Relaxed surfaces of Zr2Ni2Pb (Cmmm)

Miller indices refer to the conventional cell with roughly a = 4.2 Å, b = 13.4 Å, c = 3.3 Å. A slab's termination, or an adsorbate's site, needn't be the most stable one. Unless it was free, the lattice is the bulk crystal's, which may come from another functional.

A (001) slab (12 Ni, 6 Pb and 12 Zr atoms), relaxed in r2SCAN:
30
Lattice="4.0459 0 0 0 13.3759 0 0 0 25.058" pbc="T T F"
Zr 0 1.972 7.801
Zr 2.023 4.716 7.801
Pb 0 6.739 9.025
Pb 2.023 13.325 9.025
Ni 2.023 2.652 9.228
Ni 0 4.036 9.228
Ni 0 9.355 9.368
Ni 2.023 10.709 9.368
Zr 2.023 8.585 10.805
Zr 0 11.479 10.805
Zr 0 1.928 10.942
Zr 2.023 4.76 10.942
Ni 0 9.348 12.434
Ni 2.023 10.715 12.434
Pb 2.023 0 12.529
Pb 0 6.688 12.529
Ni 2.023 2.66 12.624
Ni 0 4.027 12.624
Zr 2.023 8.616 14.116
Zr 0 11.448 14.116
Zr 0 1.897 14.253
Zr 2.023 4.791 14.253
Ni 2.023 2.667 15.69
Ni 0 4.021 15.69
Ni 0 9.34 15.83
Ni 2.023 10.724 15.83
Pb 2.023 0.051 16.033
Pb 0 6.637 16.033
Zr 2.023 8.66 17.257
Zr 0 11.404 17.257

A (001) slab with Cl added as an adsorbate (1 Cl, 24 Ni, 12 Pb and 24 Zr atoms), relaxed in r2SCAN with the first 36 atoms held:
61
Lattice="8.0918 0 0 0 13.3759 0 0 0 25.058" pbc="T T F"
Zr 0 1.972 6.551
Zr 4.046 1.972 6.551
Zr 2.023 4.716 6.551
Zr 6.069 4.716 6.551
Pb 0 6.739 7.775
Pb 4.046 6.739 7.775
Pb 2.023 13.325 7.775
Pb 6.069 13.325 7.775
Ni 2.023 2.652 7.978
Ni 6.069 2.652 7.978
Ni 0 4.036 7.978
Ni 4.046 4.036 7.978
Ni 0 9.355 8.118
Ni 4.046 9.355 8.118
Ni 2.023 10.709 8.118
Ni 6.069 10.709 8.118
Zr 2.023 8.585 9.555
Zr 6.069 8.585 9.555
Zr 0 11.479 9.555
Zr 4.046 11.479 9.555
Zr 0 1.928 9.692
Zr 4.046 1.928 9.692
Zr 2.023 4.76 9.692
Zr 6.069 4.76 9.692
Ni 0 9.348 11.184
Ni 4.046 9.348 11.184
Ni 2.023 10.715 11.184
Ni 6.069 10.715 11.184
Pb 2.023 0 11.279
Pb 6.069 0 11.279
Pb 0 6.688 11.279
Pb 4.046 6.688 11.279
Ni 2.023 2.66 11.374
Ni 6.069 2.66 11.374
Ni 0 4.027 11.374
Ni 4.046 4.027 11.374
Zr 0 11.473 12.823
Zr 2.078 8.621 12.861
Zr 6.014 8.622 12.863
Zr 4.047 11.437 12.869
Zr 0 1.893 12.991
Zr 4.046 1.885 13.014
Zr 2.026 4.792 13.001
Zr 6.067 4.793 13.001
Ni 2.029 2.658 14.429
Ni 6.063 2.659 14.43
Ni 0 4.013 14.418
Ni 4.046 4.039 14.437
Ni 8.091 9.365 14.356
Ni 2.045 10.715 14.57
Ni 6.047 10.717 14.576
Ni 4.047 9.282 14.703
Pb 1.987 0.044 14.793
Pb 6.107 0.044 14.797
Pb 4.047 6.65 14.813
Pb 8.091 6.629 14.771
Zr 1.846 8.663 16.043
Zr 6.246 8.667 16.047
Zr 0.001 11.364 16.024
Zr 4.045 11.401 15.969
Cl 0 9.495 17.929

A (001) slab with Cl added as an adsorbate (1 Cl, 24 Ni, 12 Pb and 24 Zr atoms), relaxed in r2SCAN with the first 36 atoms held:
61
Lattice="8.0918 0 0 0 13.3759 0 0 0 25.058" pbc="T T F"
Zr 0 1.972 6.551
Zr 4.046 1.972 6.551
Zr 2.023 4.716 6.551
Zr 6.069 4.716 6.551
Pb 0 6.739 7.775
Pb 4.046 6.739 7.775
Pb 2.023 13.325 7.775
Pb 6.069 13.325 7.775
Ni 2.023 2.652 7.978
Ni 6.069 2.652 7.978
Ni 0 4.036 7.978
Ni 4.046 4.036 7.978
Ni 0 9.355 8.118
Ni 4.046 9.355 8.118
Ni 2.023 10.709 8.118
Ni 6.069 10.709 8.118
Zr 2.023 8.585 9.555
Zr 6.069 8.585 9.555
Zr 0 11.479 9.555
Zr 4.046 11.479 9.555
Zr 0 1.928 9.692
Zr 4.046 1.928 9.692
Zr 2.023 4.76 9.692
Zr 6.069 4.76 9.692
Ni 0 9.348 11.184
Ni 4.046 9.348 11.184
Ni 2.023 10.715 11.184
Ni 6.069 10.715 11.184
Pb 2.023 0 11.279
Pb 6.069 0 11.279
Pb 0 6.688 11.279
Pb 4.046 6.688 11.279
Ni 2.023 2.66 11.374
Ni 6.069 2.66 11.374
Ni 0 4.027 11.374
Ni 4.046 4.027 11.374
Zr 6.06 8.61 12.848
Zr 4.054 11.454 12.848
Zr 2.022 8.617 12.853
Zr 0.001 11.447 12.853
Zr 0.004 1.897 12.994
Zr 4.044 1.886 13.011
Zr 2.019 4.791 12.994
Zr 6.071 4.802 13.011
Ni 2.024 2.657 14.429
Ni 6.068 2.661 14.427
Ni 4.047 4.027 14.427
Ni 8.091 4.031 14.429
Ni 8.083 9.342 14.543
Ni 2.032 10.722 14.543
Ni 4.046 9.334 14.56
Ni 6.069 10.73 14.56
Pb 1.994 0.042 14.809
Pb 6.134 0.049 14.792
Pb 0.029 6.646 14.809
Pb 3.981 6.639 14.792
Zr 6.031 8.629 15.951
Zr 4.084 11.435 15.951
Zr 1.972 8.727 16.086
Zr 0.051 11.337 16.086
Cl 1.011 10.032 18.136

A (001) slab with OH added as an adsorbate (1 H, 24 Ni, 1 O, 12 Pb and 24 Zr atoms), relaxed in r2SCAN with the first 36 atoms held:
62
Lattice="8.0918 0 0 0 13.3759 0 0 0 25.058" pbc="T T F"
Zr 0 1.972 6.551
Zr 4.046 1.972 6.551
Zr 2.023 4.716 6.551
Zr 6.069 4.716 6.551
Pb 0 6.739 7.775
Pb 4.046 6.739 7.775
Pb 2.023 13.325 7.775
Pb 6.069 13.325 7.775
Ni 2.023 2.652 7.978
Ni 6.069 2.652 7.978
Ni 0 4.036 7.978
Ni 4.046 4.036 7.978
Ni 0 9.355 8.118
Ni 4.046 9.355 8.118
Ni 2.023 10.709 8.118
Ni 6.069 10.709 8.118
Zr 2.023 8.585 9.555
Zr 6.069 8.585 9.555
Zr 0 11.479 9.555
Zr 4.046 11.479 9.555
Zr 0 1.928 9.692
Zr 4.046 1.928 9.692
Zr 2.023 4.76 9.692
Zr 6.069 4.76 9.692
Ni 0 9.348 11.184
Ni 4.046 9.348 11.184
Ni 2.023 10.715 11.184
Ni 6.069 10.715 11.184
Pb 2.023 0 11.279
Pb 6.069 0 11.279
Pb 0 6.688 11.279
Pb 4.046 6.688 11.279
Ni 2.023 2.66 11.374
Ni 6.069 2.66 11.374
Ni 0 4.027 11.374
Ni 4.046 4.027 11.374
Zr 6.072 8.605 12.842
Zr 4.055 11.464 12.832
Zr 2.01 8.609 12.852
Zr 0.004 11.451 12.855
Zr 0.005 1.898 12.992
Zr 4.042 1.883 13.013
Zr 2.018 4.788 12.994
Zr 6.071 4.802 13.011
Ni 2.023 2.653 14.43
Ni 6.067 2.66 14.426
Ni 0 4.032 14.429
Ni 4.046 4.023 14.429
Ni 4.034 9.341 14.511
Ni 8.087 9.329 14.55
Ni 2.026 10.728 14.513
Ni 6.08 10.722 14.545
Pb 1.974 0.042 14.838
Pb 6.166 0.05 14.795
Pb 0.026 6.644 14.828
Pb 3.951 6.635 14.794
Zr 5.969 8.615 15.934
Zr 4.109 11.45 15.91
Zr 1.955 8.765 16.114
Zr 0.062 11.277 16.118
O 0.957 9.984 17.636
H 1.423 10.305 18.417

A (001) slab with OH added as an adsorbate (1 H, 24 Ni, 1 O, 12 Pb and 24 Zr atoms), relaxed in r2SCAN with the first 36 atoms held:
62
Lattice="8.0918 0 0 0 13.3759 0 0 0 25.058" pbc="T T F"
Zr 0 1.972 6.551
Zr 4.046 1.972 6.551
Zr 2.023 4.716 6.551
Zr 6.069 4.716 6.551
Pb 0 6.739 7.775
Pb 4.046 6.739 7.775
Pb 2.023 13.325 7.775
Pb 6.069 13.325 7.775
Ni 2.023 2.652 7.978
Ni 6.069 2.652 7.978
Ni 0 4.036 7.978
Ni 4.046 4.036 7.978
Ni 0 9.355 8.118
Ni 4.046 9.355 8.118
Ni 2.023 10.709 8.118
Ni 6.069 10.709 8.118
Zr 2.023 8.585 9.555
Zr 6.069 8.585 9.555
Zr 0 11.479 9.555
Zr 4.046 11.479 9.555
Zr 0 1.928 9.692
Zr 4.046 1.928 9.692
Zr 2.023 4.76 9.692
Zr 6.069 4.76 9.692
Ni 0 9.348 11.184
Ni 4.046 9.348 11.184
Ni 2.023 10.715 11.184
Ni 6.069 10.715 11.184
Pb 2.023 0 11.279
Pb 6.069 0 11.279
Pb 0 6.688 11.279
Pb 4.046 6.688 11.279
Ni 2.023 2.66 11.374
Ni 6.069 2.66 11.374
Ni 0 4.027 11.374
Ni 4.046 4.027 11.374
Zr 0 11.49 12.812
Zr 2.092 8.617 12.858
Zr 6 8.617 12.858
Zr 4.046 11.441 12.868
Zr 0 1.886 12.993
Zr 4.046 1.888 13.014
Zr 2.027 4.79 13.001
Zr 6.065 4.79 13.001
Ni 0 9.355 14.274
Ni 2.03 2.659 14.43
Ni 6.062 2.659 14.43
Ni 0 4.005 14.416
Ni 4.046 4.051 14.443
Ni 2.037 10.715 14.559
Ni 6.055 10.715 14.56
Ni 4.046 9.282 14.697
Pb 1.992 0.048 14.807
Pb 6.1 0.047 14.807
Pb 0 6.617 14.78
Pb 4.046 6.657 14.833
Zr 1.787 8.694 16.043
Zr 6.306 8.694 16.043
Zr 0.001 11.366 16.011
Zr 4.045 11.382 15.973
O 0 9.541 17.356
H 0 9.616 18.318

A (001) slab with OH added as an adsorbate (1 H, 24 Ni, 1 O, 12 Pb and 24 Zr atoms), relaxed in r2SCAN with the first 36 atoms held:
62
Lattice="8.0918 0 0 0 13.3759 0 0 0 25.058" pbc="T T F"
Zr 0 1.972 6.551
Zr 4.046 1.972 6.551
Zr 2.023 4.716 6.551
Zr 6.069 4.716 6.551
Pb 0 6.739 7.775
Pb 4.046 6.739 7.775
Pb 2.023 13.325 7.775
Pb 6.069 13.325 7.775
Ni 2.023 2.652 7.978
Ni 6.069 2.652 7.978
Ni 0 4.036 7.978
Ni 4.046 4.036 7.978
Ni 0 9.355 8.118
Ni 4.046 9.355 8.118
Ni 2.023 10.709 8.118
Ni 6.069 10.709 8.118
Zr 2.023 8.585 9.555
Zr 6.069 8.585 9.555
Zr 0 11.479 9.555
Zr 4.046 11.479 9.555
Zr 0 1.928 9.692
Zr 4.046 1.928 9.692
Zr 2.023 4.76 9.692
Zr 6.069 4.76 9.692
Ni 0 9.348 11.184
Ni 4.046 9.348 11.184
Ni 2.023 10.715 11.184
Ni 6.069 10.715 11.184
Pb 2.023 0 11.279
Pb 6.069 0 11.279
Pb 0 6.688 11.279
Pb 4.046 6.688 11.279
Ni 2.023 2.66 11.374
Ni 6.069 2.66 11.374
Ni 0 4.027 11.374
Ni 4.046 4.027 11.374
Zr 2.023 8.648 12.876
Zr 6.069 8.615 12.861
Zr 0.028 11.443 12.865
Zr 4.018 11.443 12.865
Zr 0.007 1.887 12.997
Zr 4.039 1.887 12.997
Zr 2.023 4.788 12.993
Zr 6.069 4.794 13.002
Ni 2.023 2.65 14.433
Ni 6.069 2.666 14.417
Ni 0.005 4.019 14.427
Ni 4.041 4.019 14.427
Ni 6.069 10.731 14.523
Ni 4.061 9.33 14.597
Ni 8.077 9.33 14.596
Pb 0.023 6.642 14.725
Pb 4.023 6.642 14.724
Ni 2.023 10.706 14.653
Pb 2.023 0.037 14.803
Pb 6.069 0.06 14.769
Zr 6.069 8.634 15.978
Zr 4.095 11.392 15.993
Zr 8.043 11.392 15.992
Zr 2.023 8.613 16.189
O 2.024 8.661 18.134
H 2.021 8.901 19.057

A (001) slab (24 Ni, 12 Pb and 24 Zr atoms), relaxed in r2SCAN with the first 36 atoms held:
60
Lattice="8.0918 0 0 0 13.3759 0 0 0 25.058" pbc="T T F"
Zr 0 1.972 6.551
Zr 4.046 1.972 6.551
Zr 2.023 4.716 6.551
Zr 6.069 4.716 6.551
Pb 0 6.739 7.775
Pb 4.046 6.739 7.775
Pb 2.023 13.325 7.775
Pb 6.069 13.325 7.775
Ni 2.023 2.652 7.978
Ni 6.069 2.652 7.978
Ni 0 4.036 7.978
Ni 4.046 4.036 7.978
Ni 0 9.355 8.118
Ni 4.046 9.355 8.118
Ni 2.023 10.709 8.118
Ni 6.069 10.709 8.118
Zr 2.023 8.585 9.555
Zr 6.069 8.585 9.555
Zr 0 11.479 9.555
Zr 4.046 11.479 9.555
Zr 0 1.928 9.692
Zr 4.046 1.928 9.692
Zr 2.023 4.76 9.692
Zr 6.069 4.76 9.692
Ni 0 9.348 11.184
Ni 4.046 9.348 11.184
Ni 2.023 10.715 11.184
Ni 6.069 10.715 11.184
Pb 2.023 0 11.279
Pb 6.069 0 11.279
Pb 0 6.688 11.279
Pb 4.046 6.688 11.279
Ni 2.023 2.66 11.374
Ni 6.069 2.66 11.374
Ni 0 4.027 11.374
Ni 4.046 4.027 11.374
Zr 2.025 8.616 12.863
Zr 6.066 8.619 12.866
Zr 4.054 11.447 12.865
Zr 8.086 11.447 12.862
Zr 4.047 1.894 12.999
Zr 8.09 1.894 12.998
Zr 2.025 4.796 12.998
Zr 6.069 4.795 12.999
Ni 2.024 2.665 14.425
Ni 6.068 2.667 14.436
Ni 0 4.025 14.427
Ni 4.047 4.022 14.433
Ni 0 9.342 14.579
Ni 4.049 9.338 14.586
Ni 2.023 10.724 14.566
Ni 6.067 10.733 14.599
Pb 2.024 0.055 14.782
Pb 6.067 0.052 14.776
Pb 4.048 6.638 14.777
Pb 8.09 6.637 14.78
Zr 2.02 8.661 16.006
Zr 6.074 8.662 16.007
Zr 0.015 11.406 16.004
Zr 4.029 11.405 16.006
